Relaxed surfaces of V6Cu7Al (C2/m)

Miller indices refer to the conventional cell with roughly a = 8.5 Å, b = 8.5 Å, c = 9.9 Å, beta = 102.3°. A slab's termination, or an adsorbate's site, needn't be the most stable one. Unless it was free, the lattice is the bulk crystal's, which may come from another functional.

A (001) slab (4 Al, 28 Cu and 24 V atoms, net moment 0.1 μB), relaxed in r2SCAN:
56
Lattice="6.0169 0 0 0.017 6.0168 0 0 0 32.8926" pbc="T T F"
Al 5.879 5.863 7.333
Cu 3.18 0.151 7.43
Cu 0.16 3.18 7.43
Cu 2.862 2.854 7.474
Cu 1.359 1.355 8.58
Cu 4.664 1.624 8.6
Cu 4.405 4.392 8.622
Cu 1.638 4.659 8.6
V 3.045 0.043 10.127
V 0.052 3.045 10.127
V 2.965 2.957 10.112
V 6.002 5.985 10.181
V 1.514 1.51 11.54
V 4.511 1.513 11.542
V 1.526 4.507 11.542
V 4.518 4.506 11.543
V 0.027 0.027 12.936
V 5.985 2.972 12.958
V 3.063 3.054 12.952
V 2.989 5.977 12.958
Cu 1.616 1.612 14.43
Cu 4.411 1.418 14.458
Cu 1.43 4.407 14.458
Cu 4.612 4.599 14.506
Al 0.158 0.157 15.755
Cu 5.931 2.875 15.774
Cu 3.092 3.084 15.765
Cu 2.892 5.923 15.774
Cu 4.385 1.397 17.109
Cu 1.62 1.615 17.125
Cu 1.41 4.381 17.109
Al 4.549 4.536 17.138
Cu 0.059 0.059 18.388
Cu 5.941 2.896 18.433
Cu 2.913 5.933 18.433
Cu 3.059 3.05 18.467
V 4.467 1.446 19.934
V 1.512 1.508 19.94
V 1.459 4.463 19.934
V 4.533 4.52 19.96
V 6.027 6.011 21.346
V 2.997 2.988 21.359
V 5.999 2.968 21.351
V 2.985 5.99 21.351
V 4.534 4.521 22.712
V 4.456 1.446 22.767
V 1.534 1.53 22.782
V 1.459 4.452 22.767
Cu 0.098 0.097 24.278
Cu 5.858 2.867 24.295
Cu 3.144 3.135 24.312
Cu 2.884 5.849 24.295
Cu 1.642 1.637 25.421
Cu 4.342 1.313 25.465
Cu 1.325 4.338 25.465
Al 4.655 4.642 25.563
